Relaxed structures: Ca4Ni4Al

Biaxial strain was applied to Ca4Ni4Al in the (010) plane. Positive strain is tensile. Indices refer to the conventional cell of the ordered crystal (C2/m). The atoms and the rest of the lattice relaxed, so that the only stress is the imposed one.

Ca4Ni4Al (C2/m), -0.75% biaxial strain in the (010) plane, relaxed in r2SCAN:
{"group": "C2/m", "cell": {"a": 10.515, "b": 4.124, "c": 8.829, "beta": 108.28}, "sites": [["Al", "2a", 0, 0, 0], ["Ca", "4i", 0.1103, 0, 0.3864], ["Ca", "4i", 0.2365, 0, 0.835], ["Ni", "4i", 0.0296, 0.5, 0.868], ["Ni", "4i", 0.0779, 0.5, 0.6247]]}

Ca4Ni4Al (C2/m), -0.75% biaxial strain in the (010) plane, relaxed in PBEsol:
{"group": "C2/m", "cell": {"a": 10.369, "b": 4.093, "c": 8.778, "beta": 108.34}, "sites": [["Al", "2a", 0, 0, 0], ["Ca", "4i", 0.1104, 0, 0.3869], ["Ca", "4i", 0.2375, 0, 0.835], ["Ni", "4i", 0.031, 0.5, 0.8678], ["Ni", "4i", 0.0806, 0.5, 0.6246]]}

Ca4Ni4Al (C2/m), -0.75% biaxial strain in the (010) plane, relaxed in r2SCAN+rVV10:
{"group": "C2/m", "cell": {"a": 10.45, "b": 4.113, "c": 8.795, "beta": 108.27}, "sites": [["Al", "2a", 0, 0, 0], ["Ca", "4i", 0.1109, 0, 0.3867], ["Ca", "4i", 0.2369, 0, 0.835], ["Ni", "4i", 0.0299, 0.5, 0.8676], ["Ni", "4i", 0.0787, 0.5, 0.6244]]}

Ca4Ni4Al (C2/m), -0.75% biaxial strain in the (010) plane, relaxed in HISS:
{"group": "C2/m", "cell": {"a": 10.616, "b": 4.07, "c": 8.987, "beta": 108.92}, "sites": [["Al", "2a", 0, 0, 0], ["Ca", "4i", 0.1069, 0, 0.3848], ["Ca", "4i", 0.237, 0, 0.8352], ["Ni", "4i", 0.0301, 0.5, 0.8712], ["Ni", "4i", 0.0829, 0.5, 0.6237]]}

Ca4Ni4Al (C2/m), -0.75% biaxial strain in the (010) plane, relaxed in HSE06:
{"group": "C2/m", "cell": {"a": 10.603, "b": 4.091, "c": 8.956, "beta": 108.79}, "sites": [["Al", "2a", 0, 0, 0], ["Ca", "4i", 0.1082, 0, 0.3857], ["Ca", "4i", 0.237, 0, 0.8351], ["Ni", "4i", 0.0299, 0.5, 0.87], ["Ni", "4i", 0.0819, 0.5, 0.624]]}

Ca4Ni4Al (C2/m), +0.75% biaxial strain in the (010) plane, relaxed in r2SCAN:
{"group": "C2/m", "cell": {"a": 10.674, "b": 4.084, "c": 8.962, "beta": 108.28}, "sites": [["Al", "2a", 0, 0, 0], ["Ca", "4i", 0.109, 0, 0.3859], ["Ca", "4i", 0.2354, 0, 0.8347], ["Ni", "4i", 0.0296, 0.5, 0.8679], ["Ni", "4i", 0.0761, 0.5, 0.6248]]}

Ca4Ni4Al (C2/m), +0.75% biaxial strain in the (010) plane, relaxed in PBEsol:
{"group": "C2/m", "cell": {"a": 10.526, "b": 4.051, "c": 8.911, "beta": 108.34}, "sites": [["Al", "2a", 0, 0, 0], ["Ca", "4i", 0.1092, 0, 0.3865], ["Ca", "4i", 0.2365, 0, 0.8349], ["Ni", "4i", 0.0309, 0.5, 0.8676], ["Ni", "4i", 0.0786, 0.5, 0.6249]]}

Ca4Ni4Al (C2/m), +0.75% biaxial strain in the (010) plane, relaxed in r2SCAN+rVV10:
{"group": "C2/m", "cell": {"a": 10.608, "b": 4.073, "c": 8.928, "beta": 108.27}, "sites": [["Al", "2a", 0, 0, 0], ["Ca", "4i", 0.1096, 0, 0.3862], ["Ca", "4i", 0.2359, 0, 0.8347], ["Ni", "4i", 0.0298, 0.5, 0.8675], ["Ni", "4i", 0.0769, 0.5, 0.6246]]}

Ca4Ni4Al (C2/m), +0.75% biaxial strain in the (010) plane, relaxed in HISS:
{"group": "C2/m", "cell": {"a": 10.777, "b": 4.036, "c": 9.122, "beta": 108.92}, "sites": [["Al", "2a", 0, 0, 0], ["Ca", "4i", 0.1056, 0, 0.3838], ["Ca", "4i", 0.2356, 0, 0.8348], ["Ni", "4i", 0.0298, 0.5, 0.872], ["Ni", "4i", 0.0812, 0.5, 0.6234]]}

Ca4Ni4Al (C2/m), +0.75% biaxial strain in the (010) plane, relaxed in HSE06:
{"group": "C2/m", "cell": {"a": 10.763, "b": 4.055, "c": 9.092, "beta": 108.79}, "sites": [["Al", "2a", 0, 0, 0], ["Ca", "4i", 0.1068, 0, 0.3849], ["Ca", "4i", 0.2358, 0, 0.8348], ["Ni", "4i", 0.0297, 0.5, 0.8704], ["Ni", "4i", 0.0801, 0.5, 0.624]]}

Ca4Ni4Al (C2/m), +1.5% biaxial strain in the (010) plane, relaxed in r2SCAN:
{"group": "C2/m", "cell": {"a": 10.754, "b": 4.065, "c": 9.029, "beta": 108.28}, "sites": [["Al", "2a", 0, 0, 0], ["Ca", "4i", 0.1083, 0, 0.3856], ["Ca", "4i", 0.2348, 0, 0.8345], ["Ni", "4i", 0.0296, 0.5, 0.8678], ["Ni", "4i", 0.0752, 0.5, 0.6249]]}

Ca4Ni4Al (C2/m), +1.5% biaxial strain in the (010) plane, relaxed in PBEsol:
{"group": "C2/m", "cell": {"a": 10.604, "b": 4.031, "c": 8.977, "beta": 108.34}, "sites": [["Al", "2a", 0, 0, 0], ["Ca", "4i", 0.1086, 0, 0.3863], ["Ca", "4i", 0.2361, 0, 0.8348], ["Ni", "4i", 0.0309, 0.5, 0.8674], ["Ni", "4i", 0.0777, 0.5, 0.625]]}

Ca4Ni4Al (C2/m), +1.5% biaxial strain in the (010) plane, relaxed in r2SCAN+rVV10:
{"group": "C2/m", "cell": {"a": 10.687, "b": 4.053, "c": 8.994, "beta": 108.27}, "sites": [["Al", "2a", 0, 0, 0], ["Ca", "4i", 0.109, 0, 0.386], ["Ca", "4i", 0.2353, 0, 0.8346], ["Ni", "4i", 0.0298, 0.5, 0.8674], ["Ni", "4i", 0.076, 0.5, 0.6247]]}

Ca4Ni4Al (C2/m), +1.5% biaxial strain in the (010) plane, relaxed in HISS:
{"group": "C2/m", "cell": {"a": 10.857, "b": 4.019, "c": 9.19, "beta": 108.92}, "sites": [["Al", "2a", 0, 0, 0], ["Ca", "4i", 0.1049, 0, 0.3833], ["Ca", "4i", 0.2348, 0, 0.8346], ["Ni", "4i", 0.0297, 0.5, 0.8723], ["Ni", "4i", 0.0804, 0.5, 0.6233]]}

Ca4Ni4Al (C2/m), +1.5% biaxial strain in the (010) plane, relaxed in HSE06:
{"group": "C2/m", "cell": {"a": 10.843, "b": 4.039, "c": 9.159, "beta": 108.79}, "sites": [["Al", "2a", 0, 0, 0], ["Ca", "4i", 0.1061, 0, 0.3844], ["Ca", "4i", 0.2351, 0, 0.8346], ["Ni", "4i", 0.0296, 0.5, 0.8706], ["Ni", "4i", 0.0793, 0.5, 0.624]]}

Ca4Ni4Al (C2/m), +1.5% biaxial strain in the (010) plane, other dimensions held, relaxed in r2SCAN:
{"group": "C2/m", "cell": {"a": 10.754, "b": 4.104, "c": 9.029, "beta": 108.28}, "sites": [["Al", "2a", 0, 0, 0], ["Ca", "4i", 0.1082, 0, 0.3855], ["Ca", "4i", 0.2347, 0, 0.8346], ["Ni", "4i", 0.0293, 0.5, 0.8683], ["Ni", "4i", 0.0747, 0.5, 0.6251]]}

Ca4Ni4Al (C2/m), +1.5% biaxial strain in the (010) plane, other dimensions held, relaxed in PBEsol:
{"group": "C2/m", "cell": {"a": 10.604, "b": 4.071, "c": 8.977, "beta": 108.34}, "sites": [["Al", "2a", 0, 0, 0], ["Ca", "4i", 0.1085, 0, 0.3861], ["Ca", "4i", 0.2359, 0, 0.8348], ["Ni", "4i", 0.0306, 0.5, 0.868], ["Ni", "4i", 0.0771, 0.5, 0.6252]]}

Ca4Ni4Al (C2/m), +1.5% biaxial strain in the (010) plane, other dimensions held, relaxed in r2SCAN+rVV10:
{"group": "C2/m", "cell": {"a": 10.687, "b": 4.093, "c": 8.994, "beta": 108.27}, "sites": [["Al", "2a", 0, 0, 0], ["Ca", "4i", 0.1089, 0, 0.3858], ["Ca", "4i", 0.2352, 0, 0.8347], ["Ni", "4i", 0.0295, 0.5, 0.8679], ["Ni", "4i", 0.0754, 0.5, 0.6249]]}

Ca4Ni4Al (C2/m), +1.5% biaxial strain in the (010) plane, other dimensions held, relaxed in HISS:
{"group": "C2/m", "cell": {"a": 10.857, "b": 4.054, "c": 9.19, "beta": 108.92}, "sites": [["Al", "2a", 0, 0, 0], ["Ca", "4i", 0.1047, 0, 0.3832], ["Ca", "4i", 0.2349, 0, 0.8347], ["Ni", "4i", 0.0295, 0.5, 0.8726], ["Ni", "4i", 0.08, 0.5, 0.6236]]}

Ca4Ni4Al (C2/m), +1.5% biaxial strain in the (010) plane, other dimensions held, relaxed in HSE06:
{"group": "C2/m", "cell": {"a": 10.843, "b": 4.073, "c": 9.159, "beta": 108.79}, "sites": [["Al", "2a", 0, 0, 0], ["Ca", "4i", 0.106, 0, 0.3844], ["Ca", "4i", 0.2351, 0, 0.8347], ["Ni", "4i", 0.0293, 0.5, 0.871], ["Ni", "4i", 0.0789, 0.5, 0.6243]]}
